Relaxed structures from a DFT study of these cases:
- (2,4-dimethylpentadienyl)(ethylcyclopentadienyl)ruthenium adsorbed on a full inhibitor layer of (dimethylamino)trimethylsilane (bound by SiMe3(NMe2) + H* → SiC3H9* + C2H7N; 0.7 per nm²) on methylated amorphous SiO2 (a model of SiOCH), with 2.8 Si-CH3 and 1.4 OH per nm²
- the reaction O-H* + Ru(EtCp)(dmpd) → O-Ru(EtCp)* + Hdmpd (Ru(EtCp)(dmpd) = (2,4-dimethylpentadienyl)(ethylcyclopentadienyl)ruthenium) at a full inhibitor layer of (dimethylamino)trimethylsilane (bound by SiMe3(NMe2) + H* → SiC3H9* + C2H7N; 0.7 per nm²) on methylated amorphous SiO2 (a model of SiOCH), with 2.8 Si-CH3 and 1.4 OH per nm²
- the reaction O-[C3H9Si]* + Ru(EtCp)(dmpd) → O-Ru(EtCp)* + [C3H9Si]dmpd (Ru(EtCp)(dmpd) = (2,4-dimethylpentadienyl)(ethylcyclopentadienyl)ruthenium) at a full inhibitor layer of (dimethylamino)trimethylsilane (bound by SiMe3(NMe2) + H* → SiC3H9* + C2H7N; 0.7 per nm²) on methylated amorphous SiO2 (a model of SiOCH), with 2.8 Si-CH3 and 1.4 OH per nm²

They can include metastable forms and reference structures, such as a clean host or a free molecule. Learned potentials proposed many of the starting structures, and made any amorphous part.

A slab (C21H48O56RuSi30), relaxed in r2SCAN+rVV10 with the first 34 atoms held:
156
Lattice="12.0481 0 0 -0.1842 12.0409 0 0 0 30" pbc="T T F"
H 6.495 8.504 6
H 1.397 2.37 6.221
H 5.891 4.253 6.189
H 11.44 11.547 6.236
O 0.269 11.591 6.618
O 0.771 2.226 6.933
O 8.161 3.645 7.092
H 10.633 4.226 7.212
Si 6.606 3.958 7.436
Si 6.571 8.685 7.449
Si 0.771 0.764 7.654
O 7.192 10.182 7.744
H 2.94 4.14 7.884
Si 9.444 3.98 8.027
O 5.941 2.668 8.148
O 7.549 7.546 8.092
O 5.076 8.57 8.086
O 2.237 0.405 8.21
O 6.488 5.182 8.481
O 9.145 0.083 8.704
O 11.695 0.874 8.784
O 9.067 5.368 8.81
O 3.884 10.753 8.875
O 9.703 2.679 8.951
Si 7.654 6.183 8.968
Si 7.948 10.878 9.001
Si 3.326 0.06 9.346
Si 10.2 1.178 9.301
Si 4.285 9.267 9.312
O 8.806 9.659 9.647
O 2.968 8.441 9.835
O 6.863 11.426 10.101
O 5.329 9.28 10.562
O 2.308 11.819 10.685
Si 3.018 4.298 9.331
O 3.014 5.893 9.471
O 4.473 1.164 9.663
Si 5.369 2.514 9.671
O 4.387 3.746 9.99
O 1.807 3.597 10.154
O 7.292 6.471 10.51
Si 2.851 7.024 10.582
O 6.536 2.626 10.815
O 10.328 1.086 10.902
Si 9.2 9.476 11.213
O 1.413 6.789 11.297
O 11.732 3.262 11.542
O 10.681 10.013 11.481
O 4.136 7.036 11.586
Si 1.303 3.314 11.669
O 9.012 7.962 11.716
Si 7.095 11.468 11.716
Si 10.47 2.333 11.923
O 9.045 3.157 11.861
Si 7.664 7.09 11.946
Si 4.969 8.405 11.92
Si 7.585 2.412 12.037
Si 2 0.292 12.131
O 7.94 0.847 12.057
O 8.176 10.349 12.096
O 1.967 1.926 12.218
O 0.309 11.831 12.322
O 6.408 7.972 12.52
O 1.698 4.569 12.65
Si 1.168 6.116 12.76
Si 11.437 10.599 12.781
O 5.867 11.276 12.751
O 3.977 9.254 12.872
O 7.978 5.944 13.012
O 0.297 9.358 13.279
O 2.722 11.614 13.268
O 10.76 1.813 13.408
O 11.709 6.119 13.36
O 7.093 2.751 13.546
H 9.244 3.902 13.727
O 1.941 7.165 13.75
O 10.409 11.228 13.881
Si 3.351 10.282 13.96
Si 1.135 8.471 14.346
Si 5.964 11.254 14.417
Si 10.339 0.691 14.497
Si 8.504 5.78 14.547
O 9.201 4.301 14.606
H 7.027 9.107 14.737
H 8.264 10.357 14.712
O 8.787 0.983 14.833
O 6.234 0.732 14.948
Si 7.403 1.856 14.913
Si 11.276 6.487 14.927
O 9.694 6.853 14.886
O 2.27 9.489 14.891
O 4.523 10.727 14.954
C 7.26 10.123 15.058
O 0.052 7.852 15.374
H 6.254 5.459 15.49
H 11.649 4.156 15.587
C 7.137 6.051 15.731
H 6.842 7.102 15.709
O 11.244 0.881 15.787
H 2.842 5.152 15.759
H 2.231 1.193 15.942
C 11.702 5.124 16.087
H 7.247 10.15 16.15
H 3.537 7.711 16.293
C 7.305 2.776 16.496
H 6.425 3.419 16.539
H 0.645 5.269 16.524
H 1.593 2.706 16.608
C 3.484 5.486 16.56
H 8.193 3.374 16.681
C 1.731 1.64 16.806
H 7.435 5.822 16.755
C 3.884 6.834 16.82
H 0.85 10.562 16.81
H 10.985 5.1 16.913
Si 0.111 0.789 17.151
H 7.21 2.031 17.291
C 4.171 4.655 17.508
H 4.083 3.58 17.581
H 11.318 10.476 17.594
C 0.207 11.037 17.556
H 2.408 1.546 17.661
C 4.81 6.827 17.899
H 1.09 8.157 17.864
H 10.997 2.683 18.226
C 5 5.478 18.33
H 5.277 7.7 18.328
C 11.198 1.644 18.497
H 0.698 10.928 18.526
Ru 2.826 6.018 18.574
H 0.173 6.782 18.599
C 1.104 7.332 18.572
H 10.238 1.146 18.657
H 6.869 4.663 18.902
H 1.416 3.592 18.983
H 0.294 5.011 19.035
H 2.708 9.409 19.069
C 1.294 4.645 19.227
H 11.737 1.648 19.447
C 5.94 4.991 19.387
H 5.518 4.093 19.848
C 1.877 7.555 19.75
H 6.788 6.886 20.026
C 2.498 8.901 20.012
C 2.046 5.088 20.358
C 6.271 6.025 20.455
H 3.104 3.24 20.612
C 2.225 6.479 20.624
H 3.426 8.823 20.581
H 1.805 9.534 20.576
H 5.361 6.39 20.935
C 2.801 4.103 21.208
H 6.92 5.6 21.221
H 2.904 6.726 21.437
H 3.691 4.542 21.663
H 2.159 3.73 22.013

A slab (C21H48O56RuSi30), relaxed in r2SCAN+rVV10 with the first 34 atoms held:
156
Lattice="12.0481 0 0 -0.1842 12.0409 0 0 0 30" pbc="T T F"
H 6.495 8.504 6
H 1.397 2.37 6.221
H 5.891 4.253 6.189
H 11.44 11.547 6.236
O 0.269 11.591 6.618
O 0.771 2.226 6.933
O 8.161 3.645 7.092
H 10.633 4.226 7.212
Si 6.606 3.958 7.436
Si 6.571 8.685 7.449
Si 0.771 0.764 7.654
O 7.192 10.182 7.744
H 2.94 4.14 7.884
Si 9.444 3.98 8.027
O 5.941 2.668 8.148
O 7.549 7.546 8.092
O 5.076 8.57 8.086
O 2.237 0.405 8.21
O 6.488 5.182 8.481
O 9.145 0.083 8.704
O 11.695 0.874 8.784
O 9.067 5.368 8.81
O 3.884 10.753 8.875
O 9.703 2.679 8.951
Si 7.654 6.183 8.968
Si 7.948 10.878 9.001
Si 3.326 0.06 9.346
Si 10.2 1.178 9.301
Si 4.285 9.267 9.312
O 8.806 9.659 9.647
O 2.968 8.441 9.835
O 6.863 11.426 10.101
O 5.329 9.28 10.562
O 2.308 11.819 10.685
Si 3.018 4.298 9.331
O 3.022 5.894 9.468
O 4.474 1.163 9.663
Si 5.369 2.513 9.67
O 4.384 3.743 9.991
O 1.803 3.605 10.155
O 7.305 6.467 10.517
Si 2.855 7.023 10.579
O 6.541 2.63 10.808
O 10.331 1.085 10.903
Si 9.204 9.479 11.211
O 1.413 6.788 11.288
O 10.683 10.027 11.469
O 11.73 3.26 11.55
O 4.137 7.036 11.586
Si 1.3 3.317 11.67
O 9.019 7.966 11.722
Si 7.096 11.466 11.714
Si 10.475 2.323 11.935
O 9.049 3.15 11.877
Si 4.969 8.406 11.921
Si 7.583 2.41 12.035
Si 7.671 7.094 11.954
Si 2.008 0.295 12.131
O 7.938 0.846 12.052
O 8.179 10.35 12.095
O 1.965 1.929 12.214
O 0.325 11.819 12.342
O 6.409 7.973 12.52
O 1.693 4.573 12.651
O 5.869 11.269 12.749
Si 1.166 6.122 12.752
Si 11.438 10.59 12.78
O 3.977 9.252 12.873
O 7.983 5.965 13.041
O 11.703 6.127 13.348
O 0.267 9.328 13.272
O 2.753 11.631 13.254
O 10.778 1.797 13.419
O 7.078 2.752 13.537
H 9.212 3.898 13.694
O 1.938 7.169 13.744
O 10.409 11.219 13.881
Si 3.355 10.29 13.955
Si 1.138 8.476 14.345
Si 5.962 11.256 14.415
Si 10.329 0.677 14.502
O 9.186 4.272 14.585
Si 8.506 5.76 14.572
H 8.256 10.328 14.654
O 8.773 0.975 14.803
H 6.999 9.106 14.816
O 6.223 0.736 14.937
Si 7.395 1.855 14.903
Si 11.297 6.484 14.922
O 9.71 6.81 14.938
O 2.242 9.529 14.865
O 4.524 10.731 14.95
C 7.267 10.136 15.062
H 2.278 1.017 15.421
O 0.06 7.849 15.38
H 6.253 5.471 15.525
H 1.586 2.623 15.651
H 4.616 7.191 15.68
O 11.174 0.84 15.838
H 11.232 4.206 15.823
C 7.157 6.025 15.78
H 6.904 7.087 15.807
H 0.812 4.886 15.922
C 11.798 5.11 16.043
H 7.317 10.228 16.15
C 1.834 1.688 16.161
C 7.297 2.76 16.491
H 6.409 3.388 16.538
C 4.074 7.561 16.535
H 2.238 6.279 16.566
H 8.175 3.369 16.69
H 7.445 5.749 16.795
H 0.886 10.606 16.773
H 2.606 1.906 16.904
Si 0.332 0.93 16.958
C 2.8 7.093 16.995
H 11.636 5.387 17.088
H 7.206 2.007 17.278
H 5.359 9.217 17.3
C 4.443 8.651 17.372
H 4.181 4.164 17.531
C 0.514 11.254 17.57
H 11.528 3 18.031
H 11.669 10.792 17.998
C 2.376 7.902 18.096
H 0.31 8.319 18.197
C 3.408 8.864 18.323
H 1.283 11.279 18.346
C 11.734 1.978 18.355
C 4.664 4.693 18.351
H 5.711 4.444 18.459
H 2.042 4.167 18.578
Ru 4.265 6.797 18.568
H 10.806 1.557 18.748
H 0.756 6.741 18.804
C 1.06 7.792 18.797
H 6.77 5.771 19.14
H 3.413 9.617 19.097
H 0.404 2.028 19.177
H 6.907 7.568 19.309
C 6.265 6.694 19.392
C 3.835 4.906 19.497
C 2.467 4.287 19.577
H 2.532 3.288 20.022
H 1.776 4.88 20.18
C 1.06 8.342 20.216
H 1.278 9.412 20.225
C 4.223 5.822 20.52
C 5.309 6.749 20.453
H 0.087 8.201 20.689
H 1.816 7.842 20.825
H 5.758 8.775 20.993
H 3.491 6.001 21.304
C 5.332 7.879 21.447
H 4.335 8.119 21.82
H 5.962 7.617 22.302

A slab (C21H48O56RuSi30), relaxed in r2SCAN+rVV10 with the first 34 atoms held:
156
Lattice="12.0481 0 0 -0.1842 12.0409 0 0 0 30" pbc="T T F"
H 6.495 8.504 6
H 1.397 2.37 6.221
H 5.891 4.253 6.189
H 11.44 11.547 6.236
O 0.269 11.591 6.618
O 0.771 2.226 6.933
O 8.161 3.645 7.092
H 10.633 4.226 7.212
Si 6.606 3.958 7.436
Si 6.571 8.685 7.449
Si 0.771 0.764 7.654
O 7.192 10.182 7.744
H 2.94 4.14 7.884
Si 9.444 3.98 8.027
O 5.941 2.668 8.148
O 7.549 7.546 8.092
O 5.076 8.57 8.086
O 2.237 0.405 8.21
O 6.488 5.182 8.481
O 9.145 0.083 8.704
O 11.695 0.874 8.784
O 9.067 5.368 8.81
O 3.884 10.753 8.875
O 9.703 2.679 8.951
Si 7.654 6.183 8.968
Si 7.948 10.878 9.001
Si 3.326 0.06 9.346
Si 10.2 1.178 9.301
Si 4.285 9.267 9.312
O 8.806 9.659 9.647
O 2.968 8.441 9.835
O 6.863 11.426 10.101
O 5.329 9.28 10.562
O 2.308 11.819 10.685
Si 3.017 4.298 9.33
O 3.016 5.893 9.468
O 4.473 1.164 9.662
Si 5.367 2.514 9.67
O 4.384 3.745 9.99
O 1.803 3.599 10.149
O 7.301 6.467 10.514
Si 2.851 7.023 10.579
O 6.533 2.625 10.812
O 10.326 1.086 10.902
Si 9.2 9.48 11.214
O 1.407 6.793 11.284
O 11.727 3.264 11.536
O 10.678 10.027 11.485
O 4.134 7.034 11.585
Si 1.299 3.317 11.664
O 9.018 7.966 11.718
Si 7.093 11.468 11.716
Si 10.465 2.338 11.918
O 9.038 3.16 11.856
Si 4.972 8.4 11.919
Si 7.58 2.413 12.036
Si 7.674 7.087 11.951
Si 2.001 0.297 12.13
O 7.936 0.848 12.06
O 8.173 10.349 12.098
O 1.966 1.931 12.212
O 0.311 11.837 12.331
O 6.41 7.963 12.519
O 1.69 4.576 12.641
Si 1.158 6.123 12.747
Si 11.431 10.611 12.788
O 5.866 11.273 12.751
O 3.982 9.251 12.871
O 8.004 5.95 13.022
O 0.279 9.365 13.294
O 2.732 11.618 13.26
O 10.749 1.825 13.406
O 11.702 6.126 13.351
O 7.082 2.756 13.541
H 9.25 3.882 13.728
O 1.93 7.176 13.735
O 10.402 11.244 13.887
Si 3.353 10.284 13.953
Si 1.132 8.479 14.35
Si 5.962 11.253 14.417
Si 10.328 0.71 14.497
O 9.202 4.275 14.61
Si 8.516 5.76 14.559
H 7.03 9.108 14.739
H 8.265 10.362 14.74
O 8.775 0.997 14.838
O 6.225 0.733 14.942
Si 7.387 1.864 14.912
Si 11.3 6.475 14.931
O 9.713 6.814 14.932
O 2.268 9.498 14.883
O 4.523 10.721 14.954
C 7.256 10.124 15.067
O 0.054 7.853 15.379
H 6.247 5.469 15.46
H 11.603 4.137 15.621
C 7.138 6.037 15.727
H 3.025 6.224 15.704
H 6.868 7.094 15.71
O 11.244 0.925 15.782
C 11.81 5.114 16.059
H 7.224 10.143 16.161
H 0.825 5.2 16.298
C 7.263 2.779 16.498
H 6.375 3.41 16.539
H 4.294 8.491 16.459
H 1.752 11.62 16.455
C 3.656 6.34 16.57
H 8.141 3.387 16.698
H 1.997 1.317 16.767
H 7.408 5.789 16.754
H 11.113 10.073 16.88
H 11.266 5.181 17.005
C 4.355 7.532 16.955
C 1.605 0.366 17.138
Si 11.8 0.433 17.257
H 7.169 2.026 17.285
H 3.671 4.302 17.502
C 4.032 5.321 17.502
H 1.679 9.241 17.538
C 10.865 10.815 17.643
H 9.775 10.889 17.695
H 2.061 0.171 18.111
C 5.169 7.247 18.093
H 11.654 2.704 18.213
H 7.071 8.171 18.178
H 0.49 8.103 18.284
C 1.5 8.489 18.303
C 4.96 5.875 18.428
C 11.266 1.721 18.492
H 10.177 1.795 18.537
Ru 2.98 6.945 18.547
H 5.738 9.218 18.609
H 11.221 10.427 18.601
C 6.124 8.202 18.734
H 3.34 10.364 18.789
H 0.298 6.387 18.89
H 1.167 4.806 19.031
H 5.419 5.345 19.249
C 1.208 5.882 19.183
H 11.628 1.491 19.497
C 2.208 8.701 19.527
C 2.993 9.966 19.745
C 6.399 7.921 20.206
H 2.36 10.732 20.205
C 1.952 6.3 20.329
H 6.884 6.953 20.342
H 3.857 9.81 20.393
C 2.324 7.667 20.504
H 7.055 8.68 20.633
H 2.684 4.343 20.803
H 5.466 7.908 20.774
C 2.489 5.29 21.307
H 2.965 7.883 21.355
H 3.412 5.629 21.78
H 1.753 5.094 22.094

A slab (C7H28O56Si30), relaxed in r2SCAN+rVV10 with the first 34 atoms held:
121
Lattice="12.0481 0 0 -0.1842 12.0409 0 0 0 27.5" pbc="T T F"
H 6.495 8.504 6
H 1.397 2.37 6.221
H 5.891 4.253 6.189
H 11.44 11.547 6.235
O 0.269 11.591 6.618
O 0.771 2.226 6.933
O 8.161 3.645 7.092
H 10.633 4.226 7.212
Si 6.606 3.958 7.436
Si 6.571 8.685 7.449
Si 0.771 0.764 7.654
O 7.192 10.182 7.743
H 2.94 4.14 7.884
Si 9.444 3.98 8.027
O 5.941 2.668 8.148
O 7.549 7.546 8.092
O 5.076 8.57 8.086
O 2.237 0.405 8.21
O 6.488 5.182 8.481
O 9.145 0.083 8.704
O 11.695 0.874 8.784
O 9.067 5.368 8.81
O 3.884 10.753 8.875
O 9.703 2.679 8.951
Si 7.654 6.183 8.968
Si 7.948 10.878 9
Si 3.326 0.06 9.347
Si 10.2 1.178 9.301
Si 4.285 9.267 9.312
O 8.806 9.659 9.647
O 2.968 8.441 9.835
O 6.863 11.426 10.101
O 5.329 9.28 10.562
O 2.308 11.819 10.685
Si 3.016 4.299 9.331
O 3.014 5.894 9.466
O 4.473 1.164 9.663
Si 5.368 2.515 9.67
O 4.384 3.745 9.99
O 1.803 3.604 10.156
O 7.304 6.466 10.514
Si 2.85 7.023 10.579
O 6.539 2.631 10.809
O 10.325 1.086 10.904
Si 9.201 9.484 11.213
O 1.409 6.788 11.29
O 11.729 3.255 11.545
O 10.678 10.035 11.478
O 4.136 7.031 11.582
Si 1.299 3.316 11.67
O 9.021 7.969 11.719
Si 7.091 11.467 11.715
Si 10.471 2.326 11.936
O 9.045 3.151 11.881
Si 7.675 7.093 11.949
Si 4.97 8.4 11.916
Si 7.579 2.413 12.038
Si 2.006 0.296 12.13
O 7.932 0.847 12.058
O 8.173 10.351 12.098
O 1.973 1.93 12.215
O 0.316 11.839 12.336
O 6.41 7.965 12.517
O 1.68 4.573 12.653
O 5.862 11.27 12.746
Si 1.154 6.121 12.754
Si 11.433 10.611 12.784
O 3.979 9.247 12.867
O 8 5.96 13.028
O 0.281 9.359 13.274
O 2.739 11.615 13.257
O 10.774 1.811 13.424
O 11.693 6.133 13.355
O 7.068 2.759 13.539
H 9.214 3.89 13.739
O 1.927 7.17 13.744
O 10.407 11.238 13.887
Si 3.357 10.279 13.953
Si 1.132 8.482 14.339
Si 5.962 11.25 14.413
Si 10.322 0.696 14.512
O 9.178 4.286 14.62
Si 8.498 5.773 14.569
H 7.076 9.121 14.67
O 8.766 1 14.81
H 8.275 10.403 14.756
O 6.217 0.73 14.936
Si 7.378 1.86 14.905
Si 11.29 6.499 14.93
O 9.698 6.82 14.949
O 2.264 9.499 14.875
C 7.266 10.126 15.05
O 4.526 10.716 14.95
H 2.242 1.065 15.258
H 6.24 5.422 15.438
O 0.052 7.87 15.375
H 1.51 2.657 15.463
C 7.092 6.042 15.718
H 6.778 7.087 15.661
H 11.395 4.198 15.777
O 11.154 0.858 15.856
C 1.814 1.751 15.992
H 0.859 5.082 16.081
C 11.817 5.158 16.071
H 7.208 10.098 16.141
C 7.256 2.761 16.497
H 6.322 3.32 16.57
H 2.616 2.021 16.684
H 8.092 3.431 16.675
H 0.949 10.667 16.677
H 7.354 5.831 16.754
Si 0.383 0.977 16.897
H 11.497 5.383 17.091
H 7.244 2 17.282
C 0.622 11.31 17.495
H 11.573 3.029 17.992
H 11.812 10.836 17.975
H 1.437 11.345 18.223
C 11.869 2.033 18.323
H 11.013 1.577 18.826
H 0.618 2.148 19.061

A slab (C21H48O56RuSi30), relaxed in r2SCAN+rVV10 with the first 34 atoms held:
156
Lattice="12.0481 0 0 -0.1842 12.0409 0 0 0 30" pbc="T T F"
H 6.495 8.504 6
H 1.397 2.37 6.221
H 5.891 4.253 6.189
H 11.44 11.547 6.235
O 0.269 11.591 6.618
O 0.771 2.226 6.933
O 8.161 3.645 7.092
H 10.633 4.226 7.212
Si 6.606 3.958 7.436
Si 6.571 8.685 7.449
Si 0.771 0.764 7.654
O 7.192 10.182 7.744
H 2.94 4.14 7.884
Si 9.444 3.98 8.027
O 5.941 2.668 8.148
O 7.549 7.546 8.092
O 5.076 8.57 8.086
O 2.237 0.405 8.21
O 6.488 5.182 8.481
O 9.145 0.083 8.704
O 11.695 0.874 8.784
O 9.067 5.368 8.81
O 3.884 10.753 8.875
O 9.703 2.679 8.951
Si 7.654 6.183 8.968
Si 7.948 10.878 9.001
Si 3.326 0.06 9.346
Si 10.2 1.178 9.301
Si 4.285 9.267 9.312
O 8.806 9.659 9.647
O 2.968 8.441 9.835
O 6.863 11.426 10.101
O 5.329 9.28 10.562
O 2.308 11.819 10.685
Si 3.036 4.286 9.32
O 3.071 5.883 9.443
O 4.475 1.159 9.664
Si 5.369 2.51 9.659
O 4.393 3.738 9.998
O 1.826 3.554 10.115
Si 2.861 7.011 10.546
O 7.331 6.367 10.555
O 6.561 2.644 10.754
O 10.364 1.101 10.902
O 1.391 6.74 11.18
Si 9.154 9.466 11.221
O 11.769 3.277 11.531
O 10.633 9.988 11.537
Si 1.336 3.284 11.636
O 4.11 7.048 11.594
O 9.082 3.205 11.725
O 8.99 7.938 11.656
Si 7.086 11.518 11.721
Si 10.481 2.381 11.897
Si 7.643 2.473 11.942
Si 4.988 8.394 11.918
O 7.967 0.894 12.002
Si 7.694 7.019 11.997
Si 1.956 0.255 12.121
O 8.116 10.345 12.105
O 1.953 1.888 12.219
O 0.269 11.787 12.307
O 6.412 7.922 12.502
O 1.792 4.549 12.575
Si 1.176 6.066 12.64
Si 11.384 10.589 12.827
O 5.852 11.424 12.778
O 4.073 9.257 12.938
O 11.724 5.981 13.241
O 8.063 6.056 13.232
O 2.636 11.529 13.251
O 10.739 1.874 13.403
O 7.136 2.883 13.424
O 0.18 9.347 13.431
O 1.911 7.161 13.603
O 10.374 11.276 13.905
H 10.043 8.26 14.033
H 8.442 8.952 14.048
Si 3.317 10.248 13.976
H 4.654 7.043 14.333
Si 1.087 8.365 14.348
Si 5.833 11.508 14.443
Si 10.261 0.746 14.455
H 5.479 4.496 14.568
C 9.109 8.299 14.593
O 8.681 0.977 14.68
Si 7.41 2.004 14.786
Si 8.504 6.557 14.779
O 6.109 1.024 14.914
H 3.6 2.237 14.937
Si 11.498 6.047 14.889
O 2.268 9.368 14.877
H 8.1 10.679 14.937
O 4.407 10.905 14.96
O 9.937 5.799 15.175
C 4.431 6.383 15.152
H 6.855 9.454 15.221
C 4.826 5.004 15.265
O 0.078 7.547 15.342
C 7.094 10.513 15.296
H 0.031 3.742 15.436
H 1.472 4.772 15.488
H 9.325 8.753 15.563
C 0.41 4.723 15.734
O 11.067 0.975 15.824
O 7.434 6.223 15.88
C 3.301 2.187 15.985
H 2.277 2.557 16.061
H 8.735 3.505 16.109
C 7.744 3.058 16.236
H 3.321 1.138 16.283
C 3.633 6.686 16.291
H 7.054 3.881 16.411
C 4.272 4.443 16.438
H 7.057 10.793 16.352
H 3.158 7.633 16.497
H -0.128 10.138 16.551
H 1.235 11.263 16.605
H 5.256 2.574 16.786
H 0.313 4.809 16.819
C 4.259 3.01 16.856
Ru 5.626 6.27 16.949
H 5.72 9.097 17.012
H 7.777 2.411 17.115
C 3.584 5.51 17.106
C 0.325 10.953 17.124
Si 11.35 0.313 17.311
H 7.286 8.252 17.421
H 9.185 10.877 17.394
C 6.209 8.262 17.499
H 8.834 5.852 17.724
H 3.955 2.947 17.905
H 0.925 2.06 17.963
H 3.043 5.403 18.036
C 9.567 11.696 18.008
H 8.978 0.427 18.054
H 0.616 10.544 18.095
H 3.791 8.994 18.283
C -0.014 1.68 18.373
H 11.332 2.515 18.431
C 8.374 6.218 18.644
H 8.417 7.304 18.642
C 5.481 7.693 18.574
H 7.744 3.662 18.808
C 6.984 5.67 18.804
C 4.203 8.329 19.042
H 9.713 11.309 19.02
C 5.846 6.426 19.122
H 6.015 3.754 19.156
C 6.976 4.248 19.307
H 3.446 7.593 19.32
H 0.18 1.33 19.39
H 8.977 5.865 19.489
H 5.07 5.943 19.715
H 4.412 8.937 19.928
H 7.208 4.231 20.379

A slab (C14H36O56RuSi30), relaxed in r2SCAN+rVV10 with the first 34 atoms held:
137
Lattice="12.0481 0 0 -0.1842 12.0409 0 0 0 30" pbc="T T F"
H 6.495 8.504 6
H 1.397 2.37 6.221
H 5.891 4.253 6.189
H 11.44 11.547 6.235
O 0.269 11.591 6.618
O 0.771 2.226 6.933
O 8.161 3.645 7.092
H 10.633 4.226 7.212
Si 6.606 3.958 7.436
Si 6.571 8.685 7.449
Si 0.771 0.764 7.654
O 7.192 10.182 7.744
H 2.94 4.14 7.884
Si 9.444 3.98 8.027
O 5.941 2.668 8.148
O 7.549 7.546 8.092
O 5.076 8.57 8.086
O 2.237 0.405 8.21
O 6.488 5.182 8.481
O 9.145 0.083 8.704
O 11.695 0.874 8.784
O 9.067 5.368 8.81
O 3.884 10.753 8.875
O 9.703 2.679 8.951
Si 7.654 6.183 8.968
Si 7.948 10.878 9.001
Si 3.326 0.06 9.346
Si 10.2 1.178 9.301
Si 4.285 9.267 9.312
O 8.806 9.659 9.647
O 2.968 8.441 9.835
O 6.863 11.426 10.101
O 5.329 9.28 10.562
O 2.308 11.819 10.685
Si 3.031 4.28 9.318
O 3.074 5.878 9.434
O 4.476 1.158 9.663
Si 5.368 2.51 9.662
O 4.387 3.735 10.003
O 1.816 3.541 10.099
O 7.321 6.386 10.54
Si 2.864 7.008 10.534
O 6.544 2.644 10.777
O 10.345 1.093 10.904
O 1.388 6.743 11.152
Si 9.173 9.477 11.216
O 11.763 3.255 11.531
O 10.648 10.01 11.532
Si 1.33 3.276 11.624
O 4.118 7.037 11.578
O 9.066 3.199 11.714
O 9.009 7.95 11.653
Si 7.086 11.501 11.73
Si 10.464 2.375 11.898
Si 4.993 8.384 11.919
O 7.929 0.891 12.043
Si 7.63 2.475 11.964
Si 7.711 7.03 11.97
Si 1.957 0.254 12.123
O 8.139 10.348 12.104
O 1.962 1.889 12.215
O 0.265 11.805 12.338
O 1.79 4.553 12.54
O 6.421 7.906 12.501
Si 1.174 6.07 12.611
Si 11.362 10.614 12.844
O 5.879 11.342 12.809
O 4.065 9.234 12.936
H 4.65 4.933 13.056
O 8.129 6.011 13.137
O 11.728 5.966 13.212
O 2.642 11.519 13.241
O 10.69 1.885 13.412
O 7.154 2.907 13.455
O 0.131 9.364 13.468
O 1.891 7.177 13.572
O 10.32 11.302 13.895
Si 3.304 10.229 13.972
C 4.389 4.943 14.105
H 9.957 8.333 14.143
H 8.289 8.866 14.156
Si 1.066 8.366 14.344
Si 10.223 0.766 14.479
H 4.074 2.769 14.55
Si 5.826 11.457 14.471
H 4.479 7.132 14.642
Si 8.555 6.445 14.694
C 9.006 8.235 14.667
O 8.654 1.04 14.771
Si 7.334 2.01 14.817
O 6.065 0.995 14.869
C 4.08 3.791 14.901
Si 11.538 6.013 14.864
C 4.321 6.108 14.943
O 2.248 9.36 14.866
O 4.388 10.875 14.962
O 9.98 5.734 15.127
H 8.067 10.637 15.203
O 0.069 7.523 15.326
H 0.102 3.718 15.429
H 1.525 4.773 15.489
H 6.775 9.455 15.488
C 7.027 10.515 15.478
Ru 5.807 4.836 15.625
C 0.461 4.709 15.717
O 7.448 5.95 15.709
H 9.15 8.614 15.68
O 11.068 0.974 15.823
C 3.853 4.216 16.242
H 2.856 1.595 16.335
H 8.261 3.759 16.346
C 4.013 5.65 16.271
C 7.47 3.009 16.364
H 6.892 10.89 16.498
H 0.008 10.218 16.617
H 1.309 11.412 16.667
H 4.541 1.564 16.832
H 6.507 3.436 16.77
H 0.34 4.811 16.799
C 3.54 1.872 17.14
H 7.707 2.289 17.156
H 3.915 6.272 17.151
C 0.41 11.064 17.18
Si 11.36 0.359 17.331
C 3.476 3.368 17.416
H 9.265 10.825 17.427
H 2.457 3.644 17.713
H 0.777 2.249 17.913
H 8.975 0.371 18.039
H 3.263 1.3 18.027
C 9.601 11.679 18.02
H 0.713 10.686 18.16
H 4.111 3.629 18.269
C 11.945 1.788 18.365
H 11.171 2.555 18.442
H 9.753 11.328 19.044
H 0.163 1.474 19.377
